Tetragonal CaScHF4 from first principles

CaScHF4 was built from CaGaHF4 (P4/mmm; itself a randomly generated crystal) by replacing Ga by Sc.

The geometry is from PBEsol (VASP, 520 eV cutoff) under symmetry constraints. Single-point runs followed with G0W0@PBE (VASP). Values from the machine-learned potential PET-MAD-S 1.6 follow a separate relaxation.

A machine-learned potential finds that this structure, once disturbed, distorts and gains at least 118 meV per atom. The G0W0@PBE k-mesh misses a band edge, which was reached by a step of 1.03 eV along the PBEsol bands.

The crystal is tetragonal (P4/mmm). Its primitive cell in JSON:
{"lattice_angstrom": [[5.3315, 0.0, 0.0], [0.0, 5.3315, 0.0], [0.0, 0.0, 3.5357]], "species": ["H", "F", "F", "F", "F", "Ca", "Sc"], "fractional": [[0.0, 0.0, 0.5], [0.7334, 0.2666, 0.0], [0.2666, 0.7334, 0.0], [0.7334, 0.7334, 0.0], [0.2666, 0.2666, 0.0], [0.5, 0.5, 0.5], [0.0, 0.0, 0.0]]}

At 0 K, PBEsol finds it unstable against strain.

Band gap (eV): PBEsol gives 3.51, G0W0@PBE gives 7.65
Formation energy (eV/atom): PBEsol gives −3.094, PET-MAD-S 1.6 gives −3.328
Volume per atom (Å³): PBEsol gives 14.36, PET-MAD-S 1.6 gives 14.39
Harmonic-mean electron mass (m_e): PBEsol gives 2.696
Mean electronic permittivity: PBEsol gives 2.55
Highest TO phonon at Γ (cm⁻¹): PBEsol gives 2187, PET-MAD-S 1.6 gives 2146

In PBEsol the gap is nearly direct; the valence edge is mainly H s and Sc p; the conduction edge is mainly Sc d.

Computing times, on virtual CPUs of a shared server
Method | k-points | One run
PBEsol (VASP) | 5×5×7 | not given
r2SCAN (GPAW) | 5×5×7 | 2 min on 2 CPUs
HSE06 (VASP) | 3×3×4 | not given
G0W0@PBE (VASP) | 2×2×3 | not given
PET-MAD-S 1.6 | n/a | under 1 s on 1 CPU
One run is the wall time to compute the 7-atom cell from scratch, at fixed geometry with those k-points, plus any analysis of its bands, orbitals and charges, which differs between methods.